Relaxed structures: I41/a AgTcO4(001) on R-3m Sb2Te3(0001)

3 cells of AgTcO4(001) on 5 of Sb2Te3(0001), with [110] along [10-10]; the film is strained by +0.3% and −3.5% in the plane and +1.9% along its normal. The learned potential PET-MAD placed the film on the substrate, for up to three pairs of terminations. DFT then relaxed up to 6 Å on each side of the interface, with the rest of the substrate held and the rest of the film rigid, and the same atoms of each slab alone.

The interface (24 Ag, 96 O, 30 Sb, 24 Tc and 45 Te atoms), relaxed in r2SCAN+rVV10:
219
Lattice="0 7.4168 0 -10.7052 -3.7084 0 0 0 67.2" pbc="T T F"
Te -8.559 0 6.996
Te -4.277 0 6.996
Te -10.701 3.709 6.996
Te -6.418 3.709 6.996
Te -2.136 3.709 6.996
Sb -8.56 -2.469 8.687
Sb -10.701 1.239 8.687
Sb -6.419 1.239 8.687
Sb -2.137 1.239 8.687
Sb -4.278 4.948 8.687
Te -10.703 -1.234 10.659
Te -6.421 -1.234 10.659
Te -8.562 2.474 10.659
Te -4.28 2.474 10.659
Te -2.139 6.183 10.659
Sb -8.564 0 12.627
Sb -4.282 0 12.627
Sb 0 0 12.627
Sb -6.423 3.708 12.627
Sb -2.141 3.708 12.627
Te -8.564 -2.472 14.328
Te -6.423 1.236 14.328
Te -2.141 1.236 14.328
Te -4.282 4.944 14.328
Te 0 4.944 14.328
Te -6.423 -1.236 17.357
Te -8.564 2.472 17.357
Te -4.282 2.472 17.357
Te 0 2.472 17.357
Te -2.141 6.181 17.357
Sb -8.564 0 19.058
Sb -4.282 0 19.058
Sb 0 0 19.058
Sb -6.423 3.708 19.058
Sb -2.141 3.708 19.058
Te -8.564 -2.472 21.032
Te -6.423 1.236 21.032
Te -2.141 1.236 21.032
Te -4.282 4.944 21.032
Te 0 4.944 21.032
Sb -6.423 -1.236 23.006
Sb -8.564 2.472 23.006
Sb -4.282 2.472 23.006
Sb 0 2.472 23.006
Sb -2.141 6.181 23.006
Te -8.564 0 24.707
Te -4.282 0 24.707
Te 0 0 24.707
Te -6.423 3.708 24.707
Te -2.141 3.708 24.707
Te -8.564 -2.472 27.736
Te -6.423 1.236 27.736
Te -2.141 1.236 27.736
Te -4.282 4.944 27.736
Te 0 4.944 27.736
Sb -6.423 -1.236 29.437
Sb -8.564 2.472 29.437
Sb -4.282 2.472 29.437
Sb 0 2.472 29.437
Sb -2.141 6.181 29.437
Te -8.529 -0.037 31.437
Te -4.335 0.007 31.408
Te -10.657 3.708 31.415
Te -6.453 3.673 31.433
Te -2.141 3.745 31.395
Sb -2.142 1.223 33.308
Sb -10.697 1.205 33.381
Sb -4.29 4.911 33.361
Sb -8.572 -2.511 33.508
Sb -6.416 1.197 33.506
Te -2.14 6.184 34.928
Te -0.108 2.437 35.065
Te -4.173 2.469 35.06
Te -6.381 -1.266 35.206
Te -8.613 2.441 35.211
O -8.959 -2.553 37.565
O -9.423 0.212 37.606
O -5.549 0.994 37.615
O -6.02 3.757 37.554
O -2.388 0.123 37.662
O -1.903 4.805 37.652
Ag -5.727 -1.317 38.386
Ag -9.262 2.527 38.386
Ag -2.143 2.461 38.511
Tc -9.23 -1.193 38.576
Tc -5.753 2.403 38.575
Tc -2.144 6.169 38.67
O -10.695 -1.501 39.451
O -7.165 2.161 39.548
O -4.295 2.715 39.459
O -7.824 -0.951 39.557
O -3.6 5.874 39.566
O -0.686 6.459 39.564
O -5.329 0.292 40.527
O -9.663 0.915 40.526
O -2.526 0.902 40.526
O -8.9 4.01 40.503
O -1.759 4.012 40.522
O -6.094 4.612 40.502
Ag -7.495 0.602 41.532
Tc -3.931 0.596 41.491
Ag -0.349 0.616 41.519
Tc -7.496 4.309 41.467
Ag -3.937 4.295 41.52
Tc -0.355 4.314 41.488
O -7.819 -1.72 42.44
O -4.258 1.998 42.445
O -7.172 2.918 42.436
O -0.028 2.909 42.438
O -3.604 -0.792 42.462
O -0.683 5.698 42.463
O -6.057 0.135 43.477
O -8.933 1.062 43.48
O -1.797 1.062 43.48
O -9.625 3.844 43.477
O -2.488 3.844 43.477
O -5.365 4.77 43.48
Ag -9.28 -1.251 44.42
Tc -5.712 -1.254 44.437
Tc -9.28 2.454 44.437
Ag -5.711 2.457 44.42
Tc -2.143 2.454 44.437
Ag -2.143 6.166 44.42
O -7.108 -1.575 45.399
O -4.317 -0.932 45.401
O -10.677 2.134 45.399
O -3.54 2.134 45.399
O -7.885 2.776 45.401
O -0.748 2.776 45.401
O -9.668 -2.785 46.381
O -8.893 0.284 46.384
O -1.756 0.284 46.384
O -6.099 0.923 46.381
O -5.325 3.993 46.384
O -2.531 4.632 46.381
Tc -7.495 0.601 47.345
Tc -0.358 0.601 47.345
Tc -3.926 4.309 47.345
Ag -3.927 0.601 47.361
Ag -7.495 4.309 47.361
Ag -0.358 4.309 47.361
O -7.15 -0.793 48.301
O -7.838 1.989 48.307
O -0.701 1.989 48.307
O -3.581 2.915 48.301
O -4.27 5.697 48.307
O -0.013 6.624 48.301
O -8.933 -2.647 49.31
O -9.625 0.135 49.307
O -2.488 0.135 49.307
O -5.365 1.062 49.31
O -6.057 3.844 49.307
O -1.797 4.77 49.31
Tc -9.28 -1.254 50.267
Ag -5.711 -1.251 50.25
Ag -9.28 2.457 50.25
Tc -5.712 2.454 50.267
Ag -2.143 2.457 50.25
Tc -2.143 6.163 50.267
O -10.677 -1.575 51.229
O -7.885 -0.932 51.231
O -7.108 2.134 51.229
O -4.317 2.776 51.231
O -3.54 5.842 51.229
O -0.748 6.485 51.231
O -5.325 0.284 52.215
O -9.668 0.923 52.211
O -2.531 0.923 52.211
O -8.893 3.993 52.215
O -1.756 3.993 52.215
O -6.099 4.632 52.211
Ag -7.495 0.601 53.191
Tc -3.926 0.601 53.175
Ag -0.358 0.601 53.191
Tc -7.495 4.309 53.175
Ag -3.927 4.309 53.191
Tc -0.358 4.309 53.175
O -7.838 -1.72 54.138
O -3.581 -0.793 54.131
O -4.27 1.989 54.138
O -7.15 2.915 54.131
O -0.013 2.915 54.131
O -0.701 5.697 54.138
O -6.035 0.147 55.19
O -8.954 1.051 55.19
O -1.817 1.051 55.19
O -9.603 3.856 55.19
O -2.466 3.856 55.19
O -5.385 4.759 55.19
Tc -5.711 -1.255 56.141
Tc -9.279 2.454 56.141
Tc -2.142 2.454 56.141
Ag -9.281 -1.253 56.177
Ag -5.712 2.455 56.177
Ag -2.144 6.164 56.177
O -7.117 -1.561 57.093
O -4.306 -0.94 57.093
O -10.686 2.147 57.093
O -3.549 2.147 57.093
O -7.875 2.768 57.093
O -0.738 2.768 57.093
O -9.645 -2.853 58.231
O -8.915 0.344 58.224
O -1.779 0.344 58.224
O -6.077 0.856 58.231
O -5.347 4.053 58.224
O -2.509 4.564 58.231
Ag -3.929 0.591 59.097
Ag -7.498 4.299 59.097
Ag -0.361 4.299 59.097
Tc -7.497 0.594 59.192
Tc -0.361 0.594 59.192
Tc -3.929 4.303 59.192
O -7.288 -0.819 60.133
O -7.711 1.999 60.145
O -0.575 1.999 60.145
O -3.719 2.889 60.133
O -4.143 5.707 60.145
O -0.151 6.598 60.133

The strained slab of I41/a AgTcO4(001) alone (24 Ag, 96 O and 24 Tc atoms), relaxed in r2SCAN+rVV10:
144
Lattice="0 7.4168 0 -10.7052 -3.7084 0 0 0 35.84" pbc="T T F"
O -9.051 -2.658 6.607
O -9.515 0.13 6.602
O -2.379 0.13 6.602
O -5.482 1.051 6.607
O -5.947 3.838 6.602
O -1.914 4.759 6.607
Tc -9.282 -1.262 7.566
Tc -5.714 2.447 7.566
Tc -2.145 6.155 7.566
Ag -5.713 -1.261 7.676
Ag -9.281 2.447 7.676
Ag -2.144 2.447 7.676
O -7.859 -0.983 8.522
O -7.136 2.172 8.525
O 0.001 2.172 8.525
O -4.291 2.726 8.522
O -3.568 5.881 8.525
O -0.722 6.434 8.522
O -5.328 0.287 9.63
O -9.666 0.905 9.629
O -2.529 0.905 9.629
O -8.896 3.995 9.63
O -1.759 3.995 9.63
O -6.097 4.613 9.629
Ag -7.496 0.595 10.592
Tc -3.928 0.595 10.595
Ag -0.36 0.595 10.592
Tc -7.496 4.303 10.595
Ag -3.928 4.303 10.592
Tc -0.36 4.303 10.595
O -3.598 -0.805 11.549
O -7.167 2.903 11.549
O -0.03 2.904 11.549
O -7.825 -1.715 11.55
O -4.257 1.994 11.55
O -0.688 5.702 11.55
O -6.057 0.13 12.591
O -8.934 1.056 12.595
O -1.797 1.056 12.595
O -9.625 3.838 12.591
O -2.488 3.838 12.591
O -5.365 4.765 12.595
Ag -9.28 -1.256 13.534
Ag -5.711 2.452 13.534
Ag -2.143 6.161 13.534
Tc -5.712 -1.259 13.552
Tc -9.28 2.449 13.552
Tc -2.144 2.449 13.552
O -7.108 -1.58 14.514
O -4.317 -0.937 14.515
O -10.677 2.128 14.514
O -3.54 2.128 14.514
O -7.885 2.771 14.515
O -0.748 2.771 14.515
O -9.668 -2.79 15.495
O -8.893 0.279 15.499
O -1.756 0.279 15.499
O -6.099 0.918 15.495
O -5.325 3.987 15.499
O -2.531 4.627 15.495
Tc -7.495 0.595 16.459
Ag -3.927 0.596 16.476
Tc -0.358 0.595 16.459
Ag -7.495 4.304 16.476
Tc -3.926 4.304 16.459
Ag -0.358 4.304 16.476
O -7.15 -0.798 17.415
O -7.838 1.984 17.422
O -0.701 1.984 17.422
O -3.581 2.91 17.415
O -4.27 5.692 17.422
O -0.013 6.619 17.415
O -8.934 -2.652 18.425
O -9.625 0.13 18.422
O -2.488 0.13 18.422
O -5.365 1.056 18.425
O -6.057 3.838 18.422
O -1.797 4.765 18.425
Tc -9.28 -1.259 19.382
Ag -5.711 -1.256 19.364
Tc -5.712 2.449 19.382
Ag -9.28 2.452 19.364
Ag -2.143 2.452 19.364
Tc -2.144 6.157 19.382
O -10.677 -1.58 20.344
O -7.885 -0.937 20.345
O -7.108 2.128 20.344
O -4.317 2.771 20.345
O -3.54 5.837 20.344
O -0.748 6.479 20.345
O -5.325 0.279 21.329
O -9.668 0.918 21.325
O -2.531 0.918 21.325
O -8.893 3.987 21.329
O -1.756 3.987 21.329
O -6.099 4.627 21.325
Ag -7.495 0.596 22.306
Tc -3.926 0.595 22.289
Ag -0.358 0.596 22.306
Tc -7.495 4.304 22.289
Ag -3.927 4.304 22.306
Tc -0.358 4.304 22.289
O -3.581 -0.798 23.245
O -7.15 2.91 23.245
O -0.013 2.91 23.245
O -7.838 -1.725 23.252
O -4.27 1.984 23.252
O -0.701 5.692 23.252
O -6.035 0.142 24.304
O -8.954 1.045 24.305
O -1.817 1.046 24.305
O -9.603 3.851 24.304
O -2.466 3.851 24.304
O -5.385 4.754 24.305
Ag -9.281 -1.258 25.291
Tc -5.711 -1.26 25.256
Tc -9.279 2.449 25.256
Tc -2.143 2.449 25.256
Ag -5.713 2.45 25.291
Ag -2.144 6.159 25.291
O -7.117 -1.566 26.208
O -4.306 -0.946 26.208
O -10.686 2.142 26.208
O -3.549 2.142 26.208
O -7.875 2.763 26.208
O -0.738 2.763 26.208
O -9.646 -2.858 27.345
O -8.915 0.339 27.338
O -1.779 0.339 27.338
O -6.077 0.85 27.345
O -5.347 4.048 27.338
O -2.509 4.559 27.345
Ag -3.93 0.585 28.211
Ag -7.498 4.294 28.211
Ag -0.361 4.294 28.211
Tc -7.497 0.589 28.306
Tc -0.361 0.589 28.306
Tc -3.929 4.298 28.306
O -7.288 -0.824 29.248
O -3.72 2.884 29.248
O -0.151 6.592 29.248
O -7.712 1.993 29.26
O -0.575 1.994 29.26
O -4.143 5.702 29.26
